Relaxed structures: Pnma BaCO3(100) on P63/mmc InSe(0001)

2 cells of BaCO3(100) on 7 of InSe(0001), with [01-1] along [5-4-10]; the film is strained by +3.4% and +0.1% in the plane and −2.2% along its normal. The learned potential PET-MAD placed the film on the substrate, for up to three pairs of terminations. DFT then relaxed up to 6 Å on each side of the interface, with the rest of the substrate held and the rest of the film rigid, and the same atoms of each slab alone.

The interface (24 Ba, 24 C, 42 In, 72 O and 42 Se atoms), relaxed in r2SCAN+rVV10:
204
Lattice="-2.0128 10.4589 0 -8.0513 -6.9726 0 0 0 56" pbc="T T F"
Se -8.045 -4.643 7.028
Se -6.032 -1.156 7.028
Se -2.006 -1.156 7.028
Se -8.045 2.33 7.028
Se -4.019 2.33 7.028
Se -6.032 5.816 7.028
Se -2.006 5.816 7.028
In -8.045 -2.317 8.297
In -4.02 -2.317 8.297
In -6.033 1.17 8.297
In -2.007 1.17 8.297
In -8.045 4.656 8.297
In -4.02 4.656 8.297
In -2.007 8.142 8.297
In -8.051 -2.324 11.095
In -4.026 -2.324 11.095
In -6.038 1.162 11.095
In -2.013 1.162 11.095
In -8.051 4.648 11.095
In -4.026 4.648 11.095
In -2.013 8.135 11.095
Se -8.051 -4.648 12.363
Se -6.038 -1.162 12.363
Se -2.013 -1.162 12.363
Se -8.051 2.324 12.363
Se -4.026 2.324 12.363
Se -6.038 5.811 12.363
Se -2.013 5.811 12.363
Se -8.051 -2.324 15.492
Se -4.026 -2.324 15.492
Se -6.038 1.162 15.492
Se -2.013 1.162 15.492
Se -8.051 4.648 15.492
Se -4.026 4.648 15.492
Se -2.013 8.135 15.492
In -8.051 -4.648 16.759
In -6.038 -1.162 16.759
In -2.013 -1.162 16.759
In -8.051 2.324 16.759
In -4.026 2.324 16.759
In -6.038 5.811 16.759
In -2.013 5.811 16.759
In -8.051 -4.648 19.55
In -6.038 -1.162 19.55
In -2.013 -1.162 19.55
In -8.051 2.324 19.55
In -4.026 2.324 19.55
In -6.038 5.811 19.55
In -2.013 5.811 19.55
Se -8.051 -2.324 20.818
Se -4.026 -2.324 20.818
Se -6.038 1.162 20.818
Se -2.013 1.162 20.818
Se -8.051 4.648 20.818
Se -4.026 4.648 20.818
Se -2.013 8.135 20.818
Se -8.051 -4.648 23.947
Se -6.038 -1.162 23.947
Se -2.013 -1.162 23.947
Se -8.051 2.324 23.947
Se -4.026 2.324 23.947
Se -6.038 5.811 23.947
Se -2.013 5.811 23.947
In -8.054 -2.318 25.198
In -4.03 -2.326 25.21
In -6.042 1.154 25.215
In -2.005 1.16 25.205
In -8.045 4.646 25.23
In -4.027 4.658 25.195
In -2.017 8.134 25.225
In -8.034 -2.305 27.974
In -4.039 -2.324 27.997
In -6.036 1.146 27.997
In -1.992 1.167 27.981
In -8.022 4.655 28.038
In -4.022 4.677 27.97
In -2.015 8.141 28.028
Se -8.033 -4.612 29.239
Se -4.007 2.342 29.163
Se -6.045 -1.172 29.296
Se -2.04 -1.15 29.263
Se -8.036 2.307 29.261
Se -6.01 5.825 29.314
Se -2.008 5.804 29.293
C -7.958 -6.697 31.989
O -5.326 0.834 31.959
C -4.908 2.049 32.049
O -5.742 3.034 31.977
O -8.71 4.053 31.962
O -2.306 9.506 31.989
O -0.775 1.231 32.058
O -3.652 2.293 32.237
Ba -7.005 -3.882 32.811
Ba -2.89 -0.209 32.824
Ba -7.897 1.576 32.776
Ba -3.967 4.858 32.849
O -7.702 -1.226 33.64
C -3.961 -3.228 33.695
O -4.813 -2.263 33.666
C -8.968 -1.459 33.679
O -1.342 4.286 33.679
O -6.394 6.003 33.686
O -1.766 6.481 33.672
O -4.708 7.47 33.687
C -7.942 -6.646 34.91
O -7.527 -5.417 34.918
O -1.153 0.076 34.943
O -6.192 1.829 34.914
C -4.927 2.072 34.936
O -9.1 2.851 34.918
O -4.082 1.101 34.98
O -4.51 3.3 34.964
Ba -5.953 -0.861 35.777
Ba -1.92 2.629 35.849
Ba -2.922 7.856 35.78
Ba -6.952 4.373 35.864
O -5.183 -3.453 36.83
C -3.923 -3.156 36.841
O -8.067 -2.355 36.834
O -3.545 -1.924 36.797
C -8.955 -1.413 36.841
O -8.575 -0.181 36.799
O -2.164 5.263 36.83
O -5.048 6.361 36.834
C -7.984 -6.705 37.88
O -5.339 0.768 37.918
O -0.82 1.209 37.886
C -4.964 2.011 37.88
O -3.705 2.309 37.889
O -5.852 2.953 37.886
O -8.737 4.052 37.889
O -2.32 9.484 37.918
Ba -6.961 -3.768 38.878
Ba -2.938 -0.281 38.91
Ba -7.97 1.462 38.91
Ba -3.942 4.947 38.878
C -3.957 -3.217 39.905
O -4.847 -2.276 39.901
C -8.989 -1.474 39.905
O -7.729 -1.177 39.898
O -1.311 4.255 39.874
O -6.343 5.999 39.874
O -1.827 6.439 39.901
O -4.71 7.539 39.898
C -7.951 -6.641 40.95
O -7.577 -5.398 40.981
O -1.159 0.033 40.96
O -4.043 1.134 40.954
O -6.191 1.776 40.96
C -4.932 2.075 40.95
O -9.075 2.877 40.954
O -4.558 3.318 40.981
Ba -5.951 -0.861 41.945
Ba -2.932 7.855 41.945
Ba -1.926 2.626 41.975
Ba -6.958 4.369 41.975
O -3.55 -1.913 42.941
O -8.582 -0.17 42.941
O -5.183 -3.453 42.962
C -3.923 -3.156 42.972
O -8.067 -2.355 42.965
C -8.955 -1.413 42.972
O -2.164 5.263 42.962
O -5.048 6.361 42.965
C -7.984 -6.705 44.012
O -5.339 0.768 44.049
O -0.82 1.209 44.018
C -4.964 2.011 44.012
O -3.705 2.309 44.02
O -5.852 2.953 44.018
O -8.737 4.052 44.02
O -2.32 9.484 44.049
Ba -6.967 -3.773 44.985
Ba -3.948 4.943 44.985
Ba -2.942 -0.3 45.093
Ba -7.974 1.443 45.093
O -1.358 4.274 45.911
O -6.39 6.018 45.911
C -3.957 -3.212 45.957
O -4.808 -2.25 45.952
C -8.989 -1.469 45.957
O -7.726 -1.229 45.955
O -1.789 6.466 45.952
O -4.707 7.487 45.955
O -7.551 -5.448 47.145
O -4.531 3.268 47.145
C -7.972 -6.676 47.181
O -1.183 0.061 47.231
O -4.1 1.077 47.215
O -6.215 1.804 47.231
C -4.952 2.039 47.181
O -9.132 2.82 47.215
Ba -1.898 2.732 47.964
Ba -6.93 4.475 47.964
Ba -6.018 -1.042 48.148
Ba -2.999 7.674 48.148
O -5.229 -3.504 48.901
C -3.962 -3.252 48.939
O -8.156 -2.492 48.885
C -8.994 -1.509 48.939
O -2.21 5.212 48.901
O -5.137 6.223 48.885
O -3.539 -2.038 48.96
O -8.571 -0.295 48.96

The strained slab of Pnma BaCO3(100) alone (24 Ba, 24 C and 72 O atoms), relaxed in r2SCAN+rVV10:
120
Lattice="-2.0128 10.4589 0 -8.0513 -6.9726 0 0 0 30.24" pbc="T T F"
C -7.934 -6.617 6.63
O -5.335 0.883 6.6
C -4.915 2.099 6.63
O -2.316 9.599 6.6
O -0.724 1.339 6.672
O -3.647 2.353 6.677
O -5.756 3.082 6.672
O -8.679 4.097 6.677
Ba -2.862 -0.108 7.421
Ba -7.894 1.635 7.421
Ba -6.987 -3.869 7.578
Ba -3.968 4.846 7.578
O -4.783 -2.218 8.344
O -7.7 -1.205 8.342
O -1.764 6.498 8.344
O -4.681 7.511 8.342
C -3.932 -3.182 8.384
C -8.964 -1.439 8.384
O -1.337 4.305 8.417
O -6.369 6.048 8.417
C -7.942 -6.641 9.596
O -7.522 -5.413 9.638
O -1.154 0.089 9.598
O -4.07 1.11 9.603
O -6.186 1.832 9.598
C -4.923 2.074 9.596
O -9.102 2.854 9.603
O -4.503 3.303 9.638
Ba -5.941 -0.848 10.461
Ba -2.922 7.868 10.461
Ba -1.914 2.633 10.565
Ba -6.946 4.376 10.565
O -5.179 -3.45 11.528
C -3.919 -3.153 11.539
O -8.063 -2.352 11.532
O -3.54 -1.921 11.495
C -8.951 -1.41 11.539
O -8.572 -0.178 11.495
O -2.16 5.266 11.528
O -5.044 6.364 11.532
C -7.979 -6.702 12.578
O -5.335 0.771 12.616
O -0.816 1.212 12.584
C -4.96 2.013 12.578
O -3.701 2.312 12.587
O -5.848 2.955 12.584
O -8.733 4.055 12.587
O -2.316 9.486 12.616
Ba -6.957 -3.766 13.576
Ba -2.934 -0.279 13.608
Ba -7.966 1.464 13.608
Ba -3.938 4.95 13.576
C -3.953 -3.214 14.603
O -4.843 -2.274 14.598
C -8.985 -1.471 14.603
O -7.725 -1.174 14.596
O -1.307 4.258 14.572
O -6.339 6.001 14.572
O -1.823 6.442 14.598
O -4.706 7.541 14.596
C -7.947 -6.638 15.648
C -4.928 2.078 15.648
O -7.573 -5.395 15.679
O -1.155 0.035 15.658
O -4.039 1.137 15.652
O -6.187 1.778 15.658
O -9.071 2.88 15.652
O -4.554 3.32 15.679
Ba -5.947 -0.858 16.643
Ba -2.928 7.858 16.643
Ba -1.922 2.628 16.673
Ba -6.954 4.372 16.673
O -3.546 -1.91 17.638
O -8.578 -0.167 17.638
O -5.179 -3.45 17.66
C -3.919 -3.153 17.67
O -8.063 -2.352 17.663
C -8.951 -1.41 17.67
O -2.16 5.266 17.66
O -5.044 6.364 17.663
C -7.979 -6.702 18.71
O -5.335 0.771 18.747
O -0.816 1.212 18.716
C -4.96 2.013 18.71
O -3.701 2.312 18.718
O -5.848 2.955 18.716
O -8.733 4.055 18.718
O -2.316 9.486 18.747
Ba -6.963 -3.77 19.683
Ba -3.944 4.946 19.683
Ba -2.938 -0.297 19.791
Ba -7.97 1.446 19.791
O -4.804 -2.247 20.65
O -1.354 4.277 20.609
O -6.386 6.02 20.609
O -1.785 6.469 20.65
C -3.953 -3.21 20.655
C -8.985 -1.467 20.655
O -7.722 -1.226 20.653
O -4.703 7.49 20.653
O -7.546 -5.445 21.843
O -4.527 3.27 21.843
C -7.968 -6.674 21.879
O -1.179 0.063 21.929
O -4.096 1.08 21.913
O -6.211 1.807 21.929
C -4.948 2.042 21.879
O -9.128 2.823 21.913
Ba -1.894 2.735 22.662
Ba -6.926 4.478 22.662
Ba -6.014 -1.039 22.845
Ba -2.995 7.676 22.845
O -5.226 -3.501 23.599
C -3.958 -3.249 23.637
O -8.152 -2.49 23.583
C -8.99 -1.506 23.637
O -2.206 5.215 23.599
O -5.133 6.226 23.583
O -3.535 -2.035 23.658
O -8.567 -0.292 23.658
